Relaxed surfaces of DyNi4Si (Cmmm)

Miller indices refer to the conventional cell with roughly a = 5.0 Å, b = 8.1 Å, c = 3.9 Å. A slab's termination, or an adsorbate's site, needn't be the most stable one. Unless it was free, the lattice is the bulk crystal's, which may come from another functional.

A (110) slab (2 Dy, 8 Ni and 2 Si atoms), relaxed in RPBE with the first 6 atoms held:
12
Lattice="3.9831 0 0 0 4.8512 0 0 0 22.5513" pbc="T T F"
Ni 1.992 2.564 6.491
Dy 0 4.831 6.513
Ni 0 2.384 7.883
Ni 1.992 1.073 8.595
Si 1.992 3.499 8.595
Ni 0 4.602 9.281
Dy 0 2.141 10.788
Ni 1.992 4.574 10.791
Ni 0 4.518 12.47
Ni 1.992 3.154 12.813
Si 1.992 0.808 12.932
Ni 0 1.985 13.476

A (110) slab (2 Dy, 8 Ni and 2 Si atoms), relaxed in RPBE with the first 6 atoms held:
12
Lattice="3.9831 0 0 0 4.8512 0 0 0 22.5513" pbc="T T F"
Ni 0 1.987 6.593
Si 1.992 0.812 7.138
Ni 1.992 3.158 7.255
Ni 0 4.522 7.601
Dy 0 2.147 9.281
Ni 1.992 4.572 9.281
Ni 0 4.612 10.822
Si 1.992 3.505 11.435
Ni 1.992 1.059 11.518
Ni 0 2.384 12.175
Ni 1.992 2.58 13.562
Dy 0 4.826 13.565

A (110) slab with C added as an adsorbate (1 C, 4 Dy, 16 Ni and 4 Si atoms), relaxed in RPBE with the first 12 atoms held:
25
Lattice="3.9831 4.8512 0 -3.9831 4.8512 0 0 0 22.5513" pbc="T T F"
Ni 0 1.987 6.593
Ni 0 6.838 6.593
Si -1.992 5.663 7.138
Si 1.992 5.663 7.138
Ni -1.992 3.158 7.255
Ni 1.992 3.158 7.255
Ni 0 4.522 7.601
Ni 0 9.374 7.601
Dy 0 2.147 9.281
Ni -1.992 4.572 9.281
Ni 1.992 4.572 9.281
Dy 0 6.998 9.281
Ni 0 9.444 10.826
Ni 0 4.645 10.852
Si -1.973 3.505 11.476
Si 1.973 3.505 11.476
Ni -2.028 5.916 11.487
Ni 2.028 5.916 11.487
Ni 0 7.217 12.052
Ni 0 2.42 12.245
Dy 0 0.086 13.622
Ni -1.806 7.365 13.63
Ni 1.806 7.365 13.63
Dy 0 4.752 13.66
C 0 7.241 14.036

A (110) slab with C added as an adsorbate (1 C, 4 Dy, 16 Ni and 4 Si atoms), relaxed in RPBE with the first 12 atoms held:
25
Lattice="3.9831 4.8512 0 -3.9831 4.8512 0 0 0 22.5513" pbc="T T F"
Ni -1.992 2.564 6.491
Ni 1.992 2.564 6.491
Dy 0 4.831 6.513
Dy 0 9.682 6.513
Ni 0 2.384 7.883
Ni 0 7.236 7.883
Si -1.992 3.499 8.595
Si 1.992 3.499 8.595
Ni -1.992 5.925 8.595
Ni 1.992 5.925 8.595
Ni 0 4.602 9.281
Ni 0 9.453 9.281
Dy 0 7.017 10.732
Dy 0 2.142 10.82
Ni -2.009 4.575 10.786
Ni 2.009 4.575 10.786
Ni 0 4.666 12.372
Ni 0 9.257 12.41
Si -2.002 5.623 12.906
Si 2.002 5.623 12.906
Ni -1.824 3.139 12.992
Ni 1.824 3.139 12.992
C 0 3.192 13.399
Ni 0 6.908 13.398
Ni 0 1.496 13.849

A (110) slab with CH3 added as an adsorbate (1 C, 4 Dy, 3 H, 16 Ni and 4 Si atoms), relaxed in RPBE with the first 12 atoms held:
28
Lattice="3.9831 4.8512 0 -3.9831 4.8512 0 0 0 22.5513" pbc="T T F"
Ni 0 1.987 6.593
Ni 0 6.838 6.593
Si -1.992 5.663 7.138
Si 1.992 5.663 7.138
Ni -1.992 3.158 7.255
Ni 1.992 3.158 7.255
Ni 0 4.522 7.601
Ni 0 9.374 7.601
Dy 0 2.147 9.281
Ni -1.992 4.572 9.281
Ni 1.992 4.572 9.281
Dy 0 6.998 9.281
Ni -0.001 4.612 10.825
Ni 0.001 9.463 10.825
Si -1.991 3.52 11.435
Si 1.991 3.484 11.425
Ni 1.991 5.884 11.546
Ni -1.992 5.912 11.575
Ni -0.003 2.351 12.141
Ni 0.003 7.202 12.141
Ni -1.992 2.613 13.529
Ni 1.992 2.644 13.624
Dy 0.029 4.756 13.584
Dy -0.029 9.607 13.584
C 1.989 3.809 15.332
H 1.996 4.938 15.359
H 1.115 3.537 15.957
H 2.854 3.525 15.963

A (110) slab with CH3 added as an adsorbate (1 C, 4 Dy, 3 H, 16 Ni and 4 Si atoms), relaxed in RPBE with the first 12 atoms held:
28
Lattice="3.9831 4.8512 0 -3.9831 4.8512 0 0 0 22.5513" pbc="T T F"
Ni 0 1.987 6.593
Ni 0 6.838 6.593
Si -1.992 5.663 7.138
Si 1.992 5.663 7.138
Ni -1.992 3.158 7.255
Ni 1.992 3.158 7.255
Ni 0 4.522 7.601
Ni 0 9.374 7.601
Dy 0 2.147 9.281
Ni -1.992 4.572 9.281
Ni 1.992 4.572 9.281
Dy 0 6.998 9.281
Ni -0.011 4.608 10.815
Ni 0.011 9.46 10.816
Si 1.991 3.516 11.429
Ni 1.991 5.928 11.429
Ni -1.992 5.892 11.51
Si -1.992 3.508 11.58
Ni 0.004 2.392 12.136
Ni -0.005 7.245 12.138
Ni 1.99 2.53 13.513
Dy 0.125 4.911 13.585
Dy 3.856 4.911 13.587
Ni 1.992 7.131 13.662
C 1.987 6.109 15.453
H 1.11 5.536 15.845
H 2.845 5.507 15.844
H 2 7.006 16.1

A (110) slab with CH3 added as an adsorbate (1 C, 4 Dy, 3 H, 16 Ni and 4 Si atoms), relaxed in RPBE with the first 12 atoms held:
28
Lattice="3.9831 4.8512 0 -3.9831 4.8512 0 0 0 22.5513" pbc="T T F"
Ni 0 1.987 6.593
Ni 0 6.838 6.593
Si -1.992 5.663 7.138
Si 1.992 5.663 7.138
Ni -1.992 3.158 7.255
Ni 1.992 3.158 7.255
Ni 0 4.522 7.601
Ni 0 9.374 7.601
Dy 0 2.147 9.281
Ni -1.992 4.572 9.281
Ni 1.992 4.572 9.281
Dy 0 6.998 9.281
Ni 0.012 4.612 10.818
Ni -0.012 9.463 10.818
Si -1.992 3.52 11.431
Ni -1.992 5.928 11.433
Ni 1.991 5.899 11.508
Si 1.992 3.514 11.579
Ni -0.004 2.393 12.136
Ni 0.004 7.244 12.135
Ni -1.993 2.528 13.511
Dy -3.857 4.911 13.587
Dy -0.126 4.909 13.581
Ni -1.99 7.156 13.662
C -2.031 6.035 15.399
H -1.962 4.909 15.47
H 1.031 1.424 15.969
H -1.215 6.394 16.053

A (110) slab with O added as an adsorbate (4 Dy, 16 Ni, 1 O and 4 Si atoms), relaxed in RPBE with the first 12 atoms held:
25
Lattice="3.9831 4.8512 0 -3.9831 4.8512 0 0 0 22.5513" pbc="T T F"
Ni 0 1.987 6.593
Ni 0 6.838 6.593
Si -1.992 5.663 7.138
Si 1.992 5.663 7.138
Ni -1.992 3.158 7.255
Ni 1.992 3.158 7.255
Ni 0 4.522 7.601
Ni 0 9.374 7.601
Dy 0 2.147 9.281
Ni -1.992 4.572 9.281
Ni 1.992 4.572 9.281
Dy 0 6.998 9.281
Ni 0.004 4.612 10.86
Ni -0.003 9.463 10.86
Si 1.991 3.468 11.386
Si -1.992 3.526 11.452
Ni -1.991 5.915 11.532
Ni 1.992 5.913 11.477
Ni -0.014 2.35 12.137
Ni 0.014 7.201 12.137
Ni -1.992 2.63 13.521
Ni 1.992 2.578 13.534
Dy 0.12 4.809 13.716
Dy 3.863 4.808 13.717
O 1.991 4.226 14.619

A (110) slab with O added as an adsorbate (4 Dy, 16 Ni, 1 O and 4 Si atoms), relaxed in RPBE with the first 12 atoms held:
25
Lattice="3.9831 4.8512 0 -3.9831 4.8512 0 0 0 22.5513" pbc="T T F"
Ni 0 1.987 6.593
Ni 0 6.838 6.593
Si -1.992 5.663 7.138
Si 1.992 5.663 7.138
Ni -1.992 3.158 7.255
Ni 1.992 3.158 7.255
Ni 0 4.522 7.601
Ni 0 9.374 7.601
Dy 0 2.147 9.281
Ni -1.992 4.572 9.281
Ni 1.992 4.572 9.281
Dy 0 6.998 9.281
Ni 0.004 4.612 10.842
Ni -0.004 9.463 10.842
Si -1.992 3.519 11.445
Ni 1.992 5.918 11.439
Ni -1.992 5.952 11.393
Si 1.992 3.536 11.573
Ni -0.016 2.372 12.123
Ni 0.016 7.223 12.123
Ni 1.992 7.201 13.501
Ni -1.992 7.238 13.58
Dy -3.837 4.86 13.704
Dy -0.146 4.861 13.704
O -1.992 5.527 14.587
